Relaxed crystal structures

Cs2Ir2AlAs2Se2 (P-4m2), relaxed in r2SCAN:
{"group": "P-4m2", "cell": {"a": 4.01, "c": 14.946}, "sites": [["Cs", "2g", 0, 0.5, 0.7508], ["Al", "1d", 0, 0, 0.5], ["Ir", "1a", 0, 0, 0], ["Ir", "1b", 0.5, 0.5, 0], ["As", "2g", 0, 0.5, 0.0929], ["Se", "2g", 0, 0.5, 0.4065]]}

Cs2LiRh2ZnAs2Se2 (P-4m2), relaxed in r2SCAN:
{"group": "P-4m2", "cell": {"a": 4.082, "c": 14.867}, "sites": [["Cs", "2g", 0, 0.5, 0.7527], ["Zn", "1d", 0, 0, 0.5], ["Li", "1c", 0.5, 0.5, 0.5], ["Rh", "1a", 0, 0, 0], ["Rh", "1b", 0.5, 0.5, 0], ["As", "2g", 0, 0.5, 0.0891], ["Se", "2g", 0, 0.5, 0.4028]]}

Cs2Rh2CuZnAs2S2 (P-4m2), relaxed in r2SCAN:
{"group": "P-4m2", "cell": {"a": 3.999, "c": 14.562}, "sites": [["Cs", "2g", 0, 0.5, 0.7434], ["Zn", "1d", 0, 0, 0.5], ["Cu", "1c", 0.5, 0.5, 0.5], ["Rh", "1a", 0, 0, 0], ["Rh", "1b", 0.5, 0.5, 0], ["As", "2g", 0, 0.5, 0.0939], ["S", "2g", 0, 0.5, 0.4085]]}

Cs2Rh2AlAs2Te2 (P-4m2), relaxed in r2SCAN:
{"group": "P-4m2", "cell": {"a": 4.115, "c": 15.579}, "sites": [["Cs", "2g", 0, 0.5, 0.7659], ["Al", "1d", 0, 0, 0.5], ["Rh", "1a", 0, 0, 0], ["Rh", "1b", 0.5, 0.5, 0], ["As", "2g", 0, 0.5, 0.0839], ["Te", "2g", 0, 0.5, 0.3961]]}

K2Rh2Zn4As5 (I4/mmm), relaxed in r2SCAN:
{"group": "I4/mmm", "cell": {"a": 4.07, "c": 33.766}, "sites": [["K", "4e", 0, 0, 0.1516], ["Zn", "8g", 0, 0.5, 0.0491], ["Rh", "4d", 0, 0.5, 0.25], ["As", "2a", 0, 0, 0], ["As", "4e", 0, 0, 0.4091], ["As", "4e", 0, 0, 0.2897]]}
